Relaxed structures: P63/mmc Ti(0001) on Pmn21 Ag3AsS4(010)

14 cells of Ti(0001) on 2 of Ag3AsS4(010), with [5-4-10] along [100]; the film is strained by −0.4% and −2.3% in the plane and +0.9% along its normal. The learned potential PET-MAD placed the film on the substrate, for up to three pairs of terminations. DFT then relaxed up to 6 Å on each side of the interface, with the rest of the substrate held and the rest of the film rigid, and the same atoms of each slab alone.

The interface (Ag48As16S64Ti70), relaxed in r2SCAN+rVV10:
198
Lattice="0 7.7247 0 -13.1156 0 0 0 0 50.4" pbc="T T F"
S -7.006 2.111 6.57
S -0.448 2.111 6.57
S -7.008 5.625 6.581
S -0.451 5.625 6.581
Ag -9.213 1.764 7.533
Ag -2.655 1.764 7.533
Ag -9.219 5.954 7.541
Ag -2.661 5.954 7.541
S -10.706 3.859 7.637
S -4.148 3.859 7.637
As -12.898 3.866 7.698
As -6.34 3.866 7.698
Ag -6.728 0.009 7.99
Ag -0.17 0.009 7.99
S -10.635 0.001 8.509
S -4.078 0.001 8.509
S -7.22 3.863 9.737
S -0.662 3.863 9.737
Ag -9.827 3.86 10.044
Ag -3.269 3.86 10.044
S -7.457 7.723 10.439
S -0.9 7.723 10.439
As -9.646 0 10.473
As -3.088 0 10.473
Ag -12.779 2.116 11.236
Ag -6.221 2.116 11.236
Ag -12.779 5.609 11.236
Ag -6.221 5.609 11.236
S -10.326 1.781 11.542
S -3.768 1.781 11.542
S -10.326 5.944 11.542
S -3.768 5.944 11.542
S -7.047 2.081 13.669
S -0.49 2.081 13.669
S -7.047 5.644 13.669
S -0.49 5.644 13.669
Ag -9.5 1.747 13.975
Ag -2.942 1.747 13.975
Ag -9.5 5.978 13.975
Ag -2.942 5.978 13.975
As -12.928 3.862 14.772
S -10.744 3.862 14.777
As -6.37 3.862 14.772
S -4.186 3.862 14.777
Ag -6.582 0 15.032
Ag -0.025 0 15.032
S -10.563 0 15.414
S -4.005 0 15.414
S -7.284 3.862 16.764
S -0.726 3.862 16.764
Ag -9.861 3.862 17.146
Ag -3.303 3.862 17.146
As -9.649 0 17.406
S -7.465 0 17.401
As -3.091 0 17.406
S -0.907 0 17.401
Ag -12.779 2.116 18.203
Ag -6.221 2.116 18.203
Ag -12.779 5.609 18.203
Ag -6.221 5.609 18.203
S -10.326 1.781 18.508
S -3.768 1.781 18.508
S -10.326 5.944 18.508
S -3.768 5.944 18.508
S -7.047 2.081 20.636
S -0.49 2.081 20.636
S -7.047 5.644 20.636
S -0.49 5.644 20.636
Ag -9.5 1.747 20.942
Ag -2.942 1.747 20.942
Ag -9.5 5.978 20.942
Ag -2.942 5.978 20.942
As -12.928 3.862 21.738
S -10.744 3.862 21.743
As -6.37 3.862 21.738
S -4.186 3.862 21.743
Ag -6.582 0 21.998
Ag -0.025 0 21.998
S -10.563 0 22.381
S -4.005 0 22.381
S -7.284 3.862 23.73
S -0.726 3.862 23.73
Ag -9.861 3.862 24.112
Ag -3.303 3.862 24.112
As -9.649 0 24.372
S -7.465 0 24.367
As -3.091 0 24.372
S -0.907 0 24.367
Ag -12.779 2.116 25.169
Ag -6.221 2.116 25.169
Ag -12.779 5.609 25.169
Ag -6.221 5.609 25.169
S -10.326 1.781 25.475
S -3.768 1.781 25.475
S -10.326 5.944 25.475
S -3.768 5.944 25.475
S -7.047 2.081 27.602
S -0.49 2.081 27.602
S -7.047 5.644 27.602
S -0.49 5.644 27.602
Ag -3.352 1.351 27.84
Ag -9.674 6.435 27.864
Ag -9.613 1.647 27.96
Ag -3.075 6.011 28.027
Ag -5.917 0 28.474
Ag -12.352 7.72 28.486
As -12.764 3.84 28.555
S -10.61 3.947 28.693
As -6.333 3.873 28.675
S -4.205 3.831 28.996
S -3.824 7.637 29.8
S -10.27 0.179 29.897
Ag -2.359 1.77 30.42
S -7.664 3.759 30.476
S -0.405 3.28 30.57
Ag -9.605 5.584 30.645
S -0.327 7.409 31.458
Ag -11.691 1.549 31.628
Ag -6.717 2.179 32.196
Ag -7.177 5.327 32.388
As -2.106 6.346 32.454
Ag -0.183 4.547 32.581
As -7.978 7.718 32.848
S -9.954 2.935 32.877
S -4.841 3.971 32.9
S -11.052 6.048 33.028
S -4.589 7.548 32.975
S -2.137 1.986 33.061
Ti -13.038 7.518 33.776
Ti -8.471 1.829 34.502
Ti -9.242 4.536 34.547
Ti -2.818 0.306 34.62
Ti -11.275 2.099 34.626
Ti -4.663 5.829 34.596
Ti -5.752 0.923 34.655
Ti -0.723 2.678 34.735
Ti -3.564 3.136 34.674
Ti -6.443 3.697 34.727
Ti -10.076 7.3 34.718
Ti -1.714 5.434 34.8
Ti -11.963 4.908 34.905
Ti -7.443 6.539 35.011
Ti -1.152 0.986 36.817
Ti -9.638 2.818 36.838
Ti -11.534 0.51 36.878
Ti -3.981 1.584 36.891
Ti -0.203 6.092 36.934
Ti -8.68 0.124 37.022
Ti -6.784 2.087 36.957
Ti -2.05 3.773 36.994
Ti -4.884 4.342 36.957
Ti -7.697 4.798 36.998
Ti -10.345 5.585 36.97
Ti -3.061 6.512 36.979
Ti -5.72 7.104 36.989
Ti -12.398 3.255 37.052
Ti -2.725 0.467 39.302
Ti -5.536 1.019 39.302
Ti -8.346 1.571 39.302
Ti -11.157 2.122 39.302
Ti -0.852 2.674 39.302
Ti -3.662 3.226 39.302
Ti -6.473 3.778 39.302
Ti -9.283 4.33 39.302
Ti -12.094 4.881 39.302
Ti -1.789 5.433 39.302
Ti -4.599 5.985 39.302
Ti -7.41 6.537 39.302
Ti -10.22 7.088 39.302
Ti -13.031 7.64 39.302
Ti -11.448 0.504 41.681
Ti -1.143 1.056 41.681
Ti -3.953 1.608 41.681
Ti -6.764 2.159 41.681
Ti -9.574 2.711 41.681
Ti -12.385 3.263 41.681
Ti -2.08 3.815 41.681
Ti -4.89 4.367 41.681
Ti -7.701 4.918 41.681
Ti -10.511 5.47 41.681
Ti -0.206 6.022 41.681
Ti -3.017 6.573 41.681
Ti -5.827 7.125 41.681
Ti -8.637 7.677 41.681
Ti -2.716 0.475 43.869
Ti -5.527 1.027 43.869
Ti -8.337 1.579 43.869
Ti -11.148 2.13 43.869
Ti -0.843 2.682 43.869
Ti -3.653 3.234 43.869
Ti -6.464 3.786 43.869
Ti -9.274 4.337 43.869
Ti -12.085 4.889 43.869
Ti -1.78 5.441 43.869
Ti -4.59 5.993 43.869
Ti -7.401 6.544 43.869
Ti -10.211 7.096 43.869
Ti -13.022 7.648 43.869

The strained slab of P63/mmc Ti(0001) alone (Ti70), relaxed in r2SCAN+rVV10:
70
Lattice="0 7.7247 0 -13.1156 0 0 0 0 22.4" pbc="T T F"
Ti -2.798 0.452 6.636
Ti -5.609 1.005 6.632
Ti -8.42 1.556 6.635
Ti -11.231 2.107 6.635
Ti -0.926 2.659 6.632
Ti -3.737 3.211 6.635
Ti -6.546 3.762 6.635
Ti -9.358 4.315 6.632
Ti -12.168 4.866 6.636
Ti -1.863 5.419 6.633
Ti -4.673 5.971 6.635
Ti -7.483 6.523 6.635
Ti -10.293 7.072 6.635
Ti -13.104 7.626 6.633
Ti -11.507 0.506 8.813
Ti -1.202 1.06 8.814
Ti -4.014 1.61 8.814
Ti -6.822 2.161 8.814
Ti -9.633 2.715 8.813
Ti -12.445 3.265 8.814
Ti -2.138 3.817 8.812
Ti -4.95 4.37 8.814
Ti -7.761 4.921 8.812
Ti -10.57 5.472 8.814
Ti -0.266 6.025 8.814
Ti -3.076 6.575 8.815
Ti -5.886 7.129 8.813
Ti -8.698 7.68 8.815
Ti -2.789 0.446 11.201
Ti -5.6 0.998 11.201
Ti -8.41 1.55 11.201
Ti -11.22 2.101 11.201
Ti -0.915 2.653 11.201
Ti -3.726 3.205 11.201
Ti -6.536 3.757 11.201
Ti -9.347 4.309 11.201
Ti -12.157 4.86 11.201
Ti -1.852 5.412 11.201
Ti -4.663 5.964 11.201
Ti -7.473 6.516 11.201
Ti -10.284 7.067 11.201
Ti -13.094 7.619 11.201
Ti -11.512 0.483 13.58
Ti -1.206 1.035 13.58
Ti -4.017 1.587 13.58
Ti -6.827 2.138 13.58
Ti -9.638 2.69 13.58
Ti -12.448 3.242 13.58
Ti -2.143 3.794 13.58
Ti -4.954 4.346 13.58
Ti -7.764 4.897 13.58
Ti -10.575 5.449 13.58
Ti -0.27 6.001 13.58
Ti -3.08 6.553 13.58
Ti -5.891 7.104 13.58
Ti -8.701 7.656 13.58
Ti -2.78 0.454 15.768
Ti -5.591 1.006 15.768
Ti -8.401 1.558 15.768
Ti -11.211 2.109 15.768
Ti -0.906 2.661 15.768
Ti -3.717 3.213 15.768
Ti -6.527 3.765 15.768
Ti -9.338 4.316 15.768
Ti -12.148 4.868 15.768
Ti -1.843 5.42 15.768
Ti -4.654 5.972 15.768
Ti -7.464 6.523 15.768
Ti -10.275 7.075 15.768
Ti -13.085 7.627 15.768
